Relaxed structures from a DFT study of Ta(CH3)F4 adsorbed on Al-terminated Al3Ta(110)

They can include metastable forms and reference structures, such as a clean host or a free molecule. Learned potentials proposed many of the starting structures, and made any amorphous part.

A slab (Al66CF4H3Ta19), relaxed in rev-vdW-DF2 with the first 48 atoms held:
93
Lattice="10.8783 0 0 -2.7196 12.8247 0 0 0 25" pbc="T T F"
Al 1.36 2.138 6
Al 4.079 2.138 6
Al 6.799 2.138 6
Al 9.518 2.138 6
Al -1.36 6.412 6
Al 1.36 6.412 6
Al 4.079 6.412 6
Al 6.799 6.412 6
Al -1.36 10.687 6
Al 1.36 10.687 6
Al 4.079 10.687 6
Al 6.799 10.687 6
Al 0 0 7.36
Ta 2.72 0 7.36
Al 5.439 0 7.36
Ta 8.159 0 7.36
Ta 0 4.275 7.36
Al 2.72 4.275 7.36
Ta 5.439 4.275 7.36
Al 8.159 4.275 7.36
Al 0 8.55 7.36
Ta 2.72 8.55 7.36
Al 5.439 8.55 7.36
Ta 8.159 8.55 7.36
Al 1.36 2.138 8.72
Al 4.079 2.138 8.72
Al 6.799 2.138 8.72
Al 9.518 2.138 8.72
Al -1.36 6.412 8.72
Al 1.36 6.412 8.72
Al 4.079 6.412 8.72
Al 6.799 6.412 8.72
Al -1.36 10.687 8.72
Al 1.36 10.687 8.72
Al 4.079 10.687 8.72
Al 6.799 10.687 8.72
Ta 0 0 10.079
Al 2.72 0 10.079
Ta 5.439 0 10.079
Al 8.159 0 10.079
Al 0 4.275 10.079
Ta 2.72 4.275 10.079
Al 5.439 4.275 10.079
Ta 8.159 4.275 10.079
Ta 0 8.55 10.079
Al 2.72 8.55 10.079
Ta 5.439 8.55 10.079
Al 8.159 8.55 10.079
Al 1.358 2.139 11.418
Al 4.076 2.135 11.419
Al 6.8 2.134 11.411
Al 9.52 2.142 11.412
Al -1.359 6.405 11.398
Al 1.362 6.411 11.422
Al 4.085 6.414 11.408
Al 6.8 6.404 11.402
Al -1.358 10.694 11.399
Al 1.362 10.688 11.421
Al 4.084 10.686 11.409
Al 6.801 10.696 11.402
Ta 8.164 0 12.771
Ta 0 4.295 12.796
Ta 5.442 4.27 12.776
Ta 8.148 8.55 12.765
Ta -0.001 12.808 12.802
Al -0.024 8.547 12.929
Ta 2.761 8.552 12.877
Al 0.001 0.021 12.993
Al 2.71 4.291 13.012
Al 8.161 4.256 12.991
Al 5.474 8.549 13.009
Al 2.71 12.808 13.005
Al 9.522 2.14 14.05
Al 6.827 6.387 14.025
Al 9.469 6.408 14.021
Al -1.414 10.692 14.02
Al 6.824 10.712 14.028
Al 1.362 2.14 14.062
Al 4.079 2.139 14.063
Al 6.799 2.131 14.05
Al 4.143 6.32 14.081
Al 1.253 6.445 14.14
Al 1.248 10.651 14.137
Al 4.148 10.784 14.083
Ta 2.865 8.559 15.617
F 3.648 6.513 15.802
F 3.602 10.625 15.793
F 1.334 7.219 15.924
F 1.312 9.869 15.924
H 5.621 8.283 16.192
C 4.725 8.552 16.785
H 4.915 9.516 17.276
H 4.607 7.766 17.551

A slab (Al66CF4H3Ta19), relaxed in rev-vdW-DF2 with the first 48 atoms held:
93
Lattice="10.8783 0 0 -2.7196 12.8247 0 0 0 25" pbc="T T F"
Al 1.36 2.138 6
Al 4.079 2.138 6
Al 6.799 2.138 6
Al 9.518 2.138 6
Al -1.36 6.412 6
Al 1.36 6.412 6
Al 4.079 6.412 6
Al 6.799 6.412 6
Al -1.36 10.687 6
Al 1.36 10.687 6
Al 4.079 10.687 6
Al 6.799 10.687 6
Al 0 0 7.36
Ta 2.72 0 7.36
Al 5.439 0 7.36
Ta 8.159 0 7.36
Ta 0 4.275 7.36
Al 2.72 4.275 7.36
Ta 5.439 4.275 7.36
Al 8.159 4.275 7.36
Al 0 8.55 7.36
Ta 2.72 8.55 7.36
Al 5.439 8.55 7.36
Ta 8.159 8.55 7.36
Al 1.36 2.138 8.72
Al 4.079 2.138 8.72
Al 6.799 2.138 8.72
Al 9.518 2.138 8.72
Al -1.36 6.412 8.72
Al 1.36 6.412 8.72
Al 4.079 6.412 8.72
Al 6.799 6.412 8.72
Al -1.36 10.687 8.72
Al 1.36 10.687 8.72
Al 4.079 10.687 8.72
Al 6.799 10.687 8.72
Ta 0 0 10.079
Al 2.72 0 10.079
Ta 5.439 0 10.079
Al 8.159 0 10.079
Al 0 4.275 10.079
Ta 2.72 4.275 10.079
Al 5.439 4.275 10.079
Ta 8.159 4.275 10.079
Ta 0 8.55 10.079
Al 2.72 8.55 10.079
Ta 5.439 8.55 10.079
Al 8.159 8.55 10.079
Al 1.362 2.144 11.418
Al 4.08 2.136 11.422
Al 6.798 2.13 11.417
Al 9.519 2.137 11.415
Al -1.359 6.404 11.392
Al 1.36 6.414 11.424
Al 4.079 6.414 11.418
Al 6.799 6.404 11.394
Al -1.359 10.695 11.393
Al 1.36 10.688 11.422
Al 4.079 10.686 11.423
Al 6.8 10.695 11.385
Ta -0.001 4.293 12.788
Ta 5.44 4.286 12.795
Ta 8.161 8.549 12.766
Ta 2.719 8.552 12.813
Ta 0 12.811 12.798
Ta 5.439 12.802 12.784
Al -0.017 8.547 12.933
Al -0.001 0.026 12.99
Al 8.159 4.252 12.989
Al 5.463 8.544 12.956
Al 2.721 4.321 13.061
Al 2.72 12.792 13.064
Al 6.837 6.399 14.012
Al 9.488 6.397 14.011
Al -1.399 10.699 14.012
Al 6.829 10.698 13.991
Al 1.362 2.146 14.059
Al 4.077 2.141 14.061
Al 6.797 2.133 14.058
Al 9.517 2.136 14.053
Al 1.305 6.419 14.127
Al 4.152 6.431 14.116
Al 1.297 10.683 14.124
Al 4.115 10.672 14.148
Ta 2.785 8.635 15.67
F 1.403 6.966 15.855
F 4.13 7.101 15.909
F 1.304 10.062 15.912
H 4.762 11.153 16.092
C 4.208 10.243 16.407
H 4.989 9.602 16.856
H 3.547 10.605 17.213
F 2.499 8.446 17.571

A slab (Al66CF4H3Ta19), relaxed in rev-vdW-DF2 with the first 48 atoms held:
93
Lattice="10.8783 0 0 -2.7196 12.8247 0 0 0 25" pbc="T T F"
Al 1.36 2.138 6
Al 4.079 2.138 6
Al 6.799 2.138 6
Al 9.518 2.138 6
Al -1.36 6.412 6
Al 1.36 6.412 6
Al 4.079 6.412 6
Al 6.799 6.412 6
Al -1.36 10.687 6
Al 1.36 10.687 6
Al 4.079 10.687 6
Al 6.799 10.687 6
Al 0 0 7.36
Ta 2.72 0 7.36
Al 5.439 0 7.36
Ta 8.159 0 7.36
Ta 0 4.275 7.36
Al 2.72 4.275 7.36
Ta 5.439 4.275 7.36
Al 8.159 4.275 7.36
Al 0 8.55 7.36
Ta 2.72 8.55 7.36
Al 5.439 8.55 7.36
Ta 8.159 8.55 7.36
Al 1.36 2.138 8.72
Al 4.079 2.138 8.72
Al 6.799 2.138 8.72
Al 9.518 2.138 8.72
Al -1.36 6.412 8.72
Al 1.36 6.412 8.72
Al 4.079 6.412 8.72
Al 6.799 6.412 8.72
Al -1.36 10.687 8.72
Al 1.36 10.687 8.72
Al 4.079 10.687 8.72
Al 6.799 10.687 8.72
Ta 0 0 10.079
Al 2.72 0 10.079
Ta 5.439 0 10.079
Al 8.159 0 10.079
Al 0 4.275 10.079
Ta 2.72 4.275 10.079
Al 5.439 4.275 10.079
Ta 8.159 4.275 10.079
Ta 0 8.55 10.079
Al 2.72 8.55 10.079
Ta 5.439 8.55 10.079
Al 8.159 8.55 10.079
Al 1.355 2.137 11.423
Al 4.08 2.139 11.39
Al 6.8 2.142 11.404
Al 9.52 2.145 11.407
Al 1.36 6.415 11.419
Al 4.081 6.413 11.416
Al 6.797 6.408 11.41
Al 9.517 6.414 11.412
Al -1.362 10.69 11.414
Al 1.358 10.687 11.422
Al 4.08 10.679 11.399
Al 6.8 10.682 11.4
Ta 8.17 0.001 12.773
Ta -0.007 4.277 12.78
Ta 5.435 4.26 12.789
Ta 2.721 8.562 12.796
Ta 8.151 8.55 12.768
Ta 2.703 0.006 12.885
Al 2.752 12.797 12.946
Al 2.722 4.276 12.99
Al 8.152 4.287 12.998
Al 5.437 8.527 12.99
Al 0.008 8.568 13.008
Al 8.139 12.821 13.015
Al 4.156 2.114 14.026
Al 6.829 2.138 14.033
Al 9.49 2.157 14.038
Al -1.362 6.419 14.05
Al 6.796 6.413 14.049
Al 4.125 10.672 14.022
Al 6.768 10.663 14.026
Al 1.302 2.242 14.118
Al 1.356 6.413 14.064
Al 4.075 6.413 14.06
Al -1.437 10.576 14.104
Al 1.448 10.7 14.137
Ta -0.182 12.785 15.661
F 1.919 2.107 15.8
F -1.032 10.769 15.845
F 1.306 11.311 15.903
F 0.836 0.103 16.505
H 5.194 0.589 16.494
C 4.195 1.024 16.639
H 4.259 2.125 16.645
H 3.875 0.76 17.676

A slab (Al66CF4H3Ta19), relaxed in rev-vdW-DF2 with the first 48 atoms held:
93
Lattice="10.8783 0 0 -2.7196 12.8247 0 0 0 25" pbc="T T F"
Al 1.36 2.138 6
Al 4.079 2.138 6
Al 6.799 2.138 6
Al 9.518 2.138 6
Al -1.36 6.412 6
Al 1.36 6.412 6
Al 4.079 6.412 6
Al 6.799 6.412 6
Al -1.36 10.687 6
Al 1.36 10.687 6
Al 4.079 10.687 6
Al 6.799 10.687 6
Al 0 0 7.36
Ta 2.72 0 7.36
Al 5.439 0 7.36
Ta 8.159 0 7.36
Ta 0 4.275 7.36
Al 2.72 4.275 7.36
Ta 5.439 4.275 7.36
Al 8.159 4.275 7.36
Al 0 8.55 7.36
Ta 2.72 8.55 7.36
Al 5.439 8.55 7.36
Ta 8.159 8.55 7.36
Al 1.36 2.138 8.72
Al 4.079 2.138 8.72
Al 6.799 2.138 8.72
Al 9.518 2.138 8.72
Al -1.36 6.412 8.72
Al 1.36 6.412 8.72
Al 4.079 6.412 8.72
Al 6.799 6.412 8.72
Al -1.36 10.687 8.72
Al 1.36 10.687 8.72
Al 4.079 10.687 8.72
Al 6.799 10.687 8.72
Ta 0 0 10.079
Al 2.72 0 10.079
Ta 5.439 0 10.079
Al 8.159 0 10.079
Al 0 4.275 10.079
Ta 2.72 4.275 10.079
Al 5.439 4.275 10.079
Ta 8.159 4.275 10.079
Ta 0 8.55 10.079
Al 2.72 8.55 10.079
Ta 5.439 8.55 10.079
Al 8.159 8.55 10.079
Al 1.362 2.142 11.435
Al 4.075 2.145 11.437
Al 6.794 2.143 11.416
Al 9.524 2.142 11.413
Al 1.352 6.417 11.41
Al 4.089 6.415 11.405
Al 6.801 6.409 11.409
Al 9.516 6.41 11.413
Al -1.361 10.688 11.406
Al 1.362 10.687 11.412
Al 4.08 10.683 11.399
Al 6.798 10.682 11.397
Ta 8.158 -0.001 12.782
Ta 0.001 4.269 12.777
Ta 5.444 4.272 12.771
Ta 2.726 8.538 12.784
Ta 8.155 8.55 12.772
Al 2.722 4.34 12.881
Ta -0.005 12.814 12.927
Al 8.16 4.281 12.999
Al -0.001 8.547 13.007
Al 5.443 8.522 12.988
Al 2.74 12.816 13.005
Al 8.131 12.806 12.998
Al 9.497 2.158 14.049
Al 6.803 6.409 14.046
Al 4.123 10.66 14.02
Al 6.758 10.659 14.019
Al 1.326 2.213 14.12
Al 4.13 2.226 14.125
Al 6.819 2.155 14.058
Al -1.358 6.41 14.052
Al 1.349 6.407 14.062
Al 4.093 6.405 14.058
Al -1.449 10.595 14.085
Al 1.458 10.585 14.105
F 2.732 2.71 15.33
Ta 0.006 12.616 15.653
F -1.233 10.967 15.905
F 1.26 10.971 15.93
H 0.048 0.378 16.377
F 4.163 0.783 16.4
C 1.05 0.696 16.707
H 1.053 1.785 16.872
H 1.214 0.235 17.707

A slab (Al66CF4H3Ta19), relaxed in rev-vdW-DF2 with the first 48 atoms held:
93
Lattice="10.8783 0 0 -2.7196 12.8247 0 0 0 25" pbc="T T F"
Al 1.36 2.138 6
Al 4.079 2.138 6
Al 6.799 2.138 6
Al 9.518 2.138 6
Al -1.36 6.412 6
Al 1.36 6.412 6
Al 4.079 6.412 6
Al 6.799 6.412 6
Al -1.36 10.687 6
Al 1.36 10.687 6
Al 4.079 10.687 6
Al 6.799 10.687 6
Al 0 0 7.36
Ta 2.72 0 7.36
Al 5.439 0 7.36
Ta 8.159 0 7.36
Ta 0 4.275 7.36
Al 2.72 4.275 7.36
Ta 5.439 4.275 7.36
Al 8.159 4.275 7.36
Al 0 8.55 7.36
Ta 2.72 8.55 7.36
Al 5.439 8.55 7.36
Ta 8.159 8.55 7.36
Al 1.36 2.138 8.72
Al 4.079 2.138 8.72
Al 6.799 2.138 8.72
Al 9.518 2.138 8.72
Al -1.36 6.412 8.72
Al 1.36 6.412 8.72
Al 4.079 6.412 8.72
Al 6.799 6.412 8.72
Al -1.36 10.687 8.72
Al 1.36 10.687 8.72
Al 4.079 10.687 8.72
Al 6.799 10.687 8.72
Ta 0 0 10.079
Al 2.72 0 10.079
Ta 5.439 0 10.079
Al 8.159 0 10.079
Al 0 4.275 10.079
Ta 2.72 4.275 10.079
Al 5.439 4.275 10.079
Ta 8.159 4.275 10.079
Ta 0 8.55 10.079
Al 2.72 8.55 10.079
Ta 5.439 8.55 10.079
Al 8.159 8.55 10.079
Al 1.361 2.13 11.398
Al 4.082 2.136 11.421
Al 6.804 2.139 11.408
Al 9.519 2.129 11.402
Al -1.358 6.421 11.401
Al 1.362 6.419 11.399
Al 4.081 6.413 11.421
Al 6.803 6.411 11.409
Al -1.358 10.692 11.412
Al 1.358 10.688 11.418
Al 4.076 10.685 11.419
Al 6.799 10.684 11.411
Ta 2.72 0.02 12.796
Ta -0.011 4.275 12.766
Ta 2.719 8.534 12.802
Ta 8.164 8.55 12.77
Ta 5.442 12.82 12.776
Al 2.695 4.274 12.931
Ta 5.479 4.275 12.879
Al 5.43 0.015 13.009
Al 8.193 4.275 13.007
Al 5.43 8.531 13.009
Al 0.001 8.572 12.992
Al 8.161 12.806 12.992
Al 1.309 2.134 14.02
Al 9.545 2.113 14.027
Al -1.335 6.438 14.026
Al 1.307 6.418 14.02
Al -1.357 10.69 14.05
Al 6.863 2.046 14.08
Al 3.969 2.169 14.137
Al 3.97 6.377 14.137
Al 6.866 6.505 14.081
Al 1.362 10.69 14.063
Al 4.08 10.689 14.063
Al 6.799 10.681 14.05
Ta 5.574 4.274 15.626
F 6.351 2.221 15.796
F 6.351 6.328 15.796
F 4.04 2.948 15.931
F 4.04 5.602 15.93
H 8.33 4.282 16.214
C 7.409 4.275 16.828
H 7.439 3.373 17.458
H 7.43 5.173 17.465
